Relaxed structures: Pm-3m ScPt(110) on Pm-3m RbCaF3(100)

4 cells of ScPt(110) on 3 of RbCaF3(100), with [001] along [011]; the film is strained by +1.4% and −4.4% in the plane and +2.1% along its normal. The learned potential PET-MAD placed the film on the substrate, for up to three pairs of terminations. DFT then relaxed up to 6 Å on each side of the interface, with the rest of the substrate held and the rest of the film rigid, and the same atoms of each slab alone.

The interface (15 Ca, 45 F, 20 Pt, 15 Rb and 20 Sc atoms), relaxed in r2SCAN+rVV10:
115
Lattice="4.4376 4.4376 0 -8.8753 4.4376 0 0 0 46.08" pbc="T T F"
F -2.221 2.223 7.014
F 2.217 2.223 7.014
F -2.22 6.66 7.014
Rb -4.439 4.436 7.233
Rb -0.002 4.436 7.233
Rb 4.436 4.436 7.233
Ca -2.224 2.217 9.217
F -0.004 2.214 9.25
Ca 2.214 2.217 9.217
F -4.442 6.652 9.25
Ca -2.224 6.655 9.217
F -0.004 6.652 9.25
F -6.662 4.437 9.254
F -2.224 4.437 9.254
F 2.213 4.437 9.254
F -2.218 2.222 11.449
F 2.219 2.222 11.449
F -2.218 6.659 11.449
Rb -4.444 4.434 11.48
Rb -0.006 4.434 11.48
Rb 4.432 4.434 11.48
F -4.438 2.219 13.664
Ca -2.219 2.219 13.664
F 0 2.219 13.664
Ca 2.219 2.219 13.664
F -6.657 4.438 13.664
F -2.219 4.438 13.664
F 2.219 4.438 13.664
F -4.438 6.656 13.664
Ca -2.219 6.657 13.664
Rb 0 0 15.883
F -2.219 2.219 15.883
F 2.219 2.219 15.883
Rb -4.438 4.438 15.883
Rb 0 4.438 15.883
F -2.219 6.657 15.883
F -4.438 2.219 18.102
Ca -2.219 2.219 18.102
F 0 2.219 18.102
Ca 2.219 2.219 18.102
F -6.657 4.438 18.102
F -2.219 4.438 18.102
F 2.219 4.438 18.102
F -4.438 6.656 18.102
Ca -2.219 6.657 18.102
Rb 0 0 20.321
F -2.219 2.219 20.321
F 2.219 2.219 20.321
Rb -4.438 4.438 20.321
Rb 0 4.438 20.321
F -2.219 6.657 20.321
F -4.438 2.219 22.54
Ca -2.219 2.219 22.54
F 0 2.219 22.54
Ca 2.219 2.219 22.54
F -6.657 4.438 22.54
F -2.219 4.438 22.54
F 2.219 4.438 22.54
F -4.438 6.656 22.54
Ca -2.219 6.657 22.54
Rb -0.146 4.584 24.619
Rb -4.292 8.731 24.62
F -2.566 2.559 24.718
Rb -4.437 4.439 24.657
F -6.318 6.31 24.718
F -2.221 6.654 24.89
F -0.004 2.221 25.918
F 2.219 4.436 25.919
Ca -1.986 1.981 26.777
Ca 1.979 2.454 26.777
Ca -2.223 6.654 27.177
F -1.948 4.268 27.36
F -6.941 4.603 27.358
F 0.164 6.372 27.36
F -4.61 6.933 27.36
Sc -1.699 3.937 29.469
Sc -7.191 4.934 29.467
Sc 0.493 6.121 29.471
Sc -4.942 7.186 29.471
Pt -1.14 1.135 29.69
Pt 1.127 3.298 29.691
Pt -4.445 4.435 29.909
Pt -2.224 6.654 29.959
Sc -0.009 2.219 31.907
Pt -2.749 2.741 31.914
Sc 2.21 4.437 31.905
Pt -0.542 4.971 31.896
Pt -6.136 6.125 31.913
Pt -3.904 8.332 31.895
Sc -5.543 3.345 32.051
Sc -3.353 5.532 32.051
Pt -1.144 1.134 34.322
Pt 1.075 3.353 34.322
Sc -1.699 3.908 34.322
Pt -4.472 4.462 34.322
Sc -7.246 5.017 34.322
Sc 0.52 6.126 34.322
Pt -2.253 6.681 34.322
Sc -5.027 7.236 34.322
Sc -0.031 2.238 36.652
Pt -2.803 2.793 36.717
Sc -5.578 3.348 36.652
Sc 2.188 4.457 36.652
Pt -0.584 5.012 36.717
Sc -3.359 5.567 36.652
Pt -6.131 6.121 36.717
Pt -3.913 8.34 36.717
Pt -1.141 1.129 38.807
Pt 1.077 3.348 38.807
Pt -4.47 4.458 38.807
Pt -2.251 6.677 38.807
Sc -1.694 3.906 39.033
Sc -7.241 5.015 39.033
Sc 0.525 6.125 39.033
Sc -5.022 7.234 39.033

The strained slab of Pm-3m ScPt(110) alone (20 Pt and 20 Sc atoms), relaxed in r2SCAN+rVV10:
40
Lattice="4.4376 4.4376 0 -8.8753 4.4376 0 0 0 23.04" pbc="T T F"
Sc -1.7 3.908 6.78
Sc -7.248 5.018 6.78
Sc 0.518 6.128 6.78
Sc -5.029 7.236 6.779
Pt -1.146 1.133 7.011
Pt 1.074 3.352 7.011
Pt -4.473 4.462 7.011
Pt -2.255 6.68 7.011
Pt -2.808 2.796 9.109
Pt -0.589 5.015 9.109
Pt -6.136 6.125 9.109
Pt -3.917 8.343 9.108
Sc -0.039 2.246 9.177
Sc -5.586 3.357 9.177
Sc 2.18 4.465 9.178
Sc -3.367 5.575 9.178
Pt -1.177 1.167 11.522
Pt 1.042 3.386 11.522
Sc -1.732 3.941 11.522
Pt -4.506 4.496 11.522
Sc -7.279 5.05 11.522
Sc 0.487 6.16 11.522
Pt -2.287 6.714 11.522
Sc -5.06 7.269 11.522
Sc -0.064 2.272 13.852
Pt -2.837 2.826 13.917
Sc -5.611 3.381 13.852
Sc 2.155 4.49 13.852
Pt -0.618 5.045 13.917
Sc -3.392 5.6 13.852
Pt -6.165 6.154 13.917
Pt -3.946 8.373 13.917
Pt -1.175 1.163 16.007
Pt 1.044 3.382 16.007
Pt -4.503 4.491 16.007
Pt -2.284 6.71 16.007
Sc -1.728 3.939 16.234
Sc -7.275 5.049 16.234
Sc 0.491 6.158 16.234
Sc -5.056 7.268 16.234

The interface (15 Ca, 45 F, 20 Pt, 15 Rb and 20 Sc atoms), relaxed in r2SCAN+rVV10:
115
Lattice="4.4376 4.4376 0 -8.8753 4.4376 0 0 0 46.08" pbc="T T F"
Ca -2.222 2.218 7.138
F -0.003 2.216 7.133
Ca 2.216 2.218 7.138
F -6.664 4.437 7.128
F -2.227 4.437 7.128
F 2.211 4.437 7.128
F -4.441 6.654 7.133
Ca -2.222 6.655 7.138
F -0.003 6.654 7.133
F -2.218 2.219 9.296
Rb -4.441 4.438 9.275
Rb -0.003 4.438 9.275
Rb 4.434 4.438 9.275
F -6.655 6.656 9.296
F -2.218 6.656 9.296
F -4.438 2.219 11.518
Ca -2.219 2.219 11.518
F 0 2.219 11.518
Ca 2.219 2.219 11.518
F -6.657 4.438 11.518
F -2.219 4.438 11.518
F 2.219 4.438 11.518
F -4.438 6.656 11.518
Ca -2.219 6.657 11.518
Rb 0 0 13.737
F -2.219 2.219 13.737
F 2.219 2.219 13.737
Rb -4.438 4.438 13.737
Rb 0 4.438 13.737
F -2.219 6.657 13.737
F -4.438 2.219 15.956
Ca -2.219 2.219 15.956
F 0 2.219 15.956
Ca 2.219 2.219 15.956
F -6.657 4.438 15.956
F -2.219 4.438 15.956
F 2.219 4.438 15.956
F -4.438 6.656 15.956
Ca -2.219 6.657 15.956
Rb 0 0 18.175
F -2.219 2.219 18.175
F 2.219 2.219 18.175
Rb -4.438 4.438 18.175
Rb 0 4.438 18.175
F -2.219 6.657 18.175
F -4.438 2.219 20.393
Ca -2.219 2.219 20.393
F 0 2.219 20.393
Ca 2.219 2.219 20.393
F -6.657 4.438 20.393
F -2.219 4.438 20.393
F 2.219 4.438 20.393
F -4.438 6.656 20.393
Ca -2.219 6.657 20.393
Rb -4.415 4.416 22.542
Rb -0.019 4.459 22.54
Rb 0.003 0.002 22.57
F -2.163 2.165 22.619
F 2.219 2.218 22.603
F -2.267 6.709 22.619
F -4.433 2.223 24.517
F -2.209 4.437 24.514
F -0.015 2.162 24.788
F -6.708 4.417 24.787
F 2.272 4.456 24.788
Ca -6.653 6.656 24.785
F -4.414 6.702 24.786
Ca -2.274 2.278 24.87
Ca -2.155 6.596 24.87
Rb 0.202 4.228 26.634
Rb -4.643 4.634 26.634
Rb -4.436 8.868 26.639
F -2.791 2.831 27.077
F -1.605 6.076 27.076
F -6.642 6.665 27.059
Sc -3.116 3.143 29.213
Sc -1.286 5.757 29.213
Sc -6.64 6.667 29.221
Pt -0.48 2.795 29.695
Pt -6.074 3.955 29.689
Pt 1.67 4.943 29.686
Pt -3.923 6.102 29.692
Sc -8.858 4.449 29.804
Pt -4.42 2.23 31.665
Pt -2.201 4.449 31.688
Sc -1.674 1.698 31.889
Pt 3.291 3.299 31.904
Sc 0.537 3.931 31.855
Sc -4.938 4.968 31.856
Pt -7.693 5.599 31.904
Sc -2.729 7.199 31.889
Pt -0.537 2.785 34.215
Sc -3.31 3.34 34.215
Pt -6.084 3.894 34.215
Sc -8.857 4.449 34.215
Pt 1.682 5.004 34.215
Sc -1.091 5.558 34.215
Pt -3.865 6.113 34.215
Sc -6.638 6.668 34.215
Sc -1.642 1.67 36.545
Sc 0.576 3.889 36.545
Sc -4.971 4.998 36.545
Sc -2.752 7.217 36.545
Pt -4.415 2.225 36.61
Pt -2.196 4.444 36.61
Pt -7.743 5.553 36.61
Pt -5.524 7.772 36.61
Pt -0.534 2.78 38.7
Pt -6.081 3.89 38.7
Pt 1.685 4.999 38.7
Pt -3.862 6.109 38.7
Sc -3.306 3.338 38.927
Sc -8.853 4.447 38.927
Sc -1.087 5.557 38.927
Sc -6.634 6.666 38.927
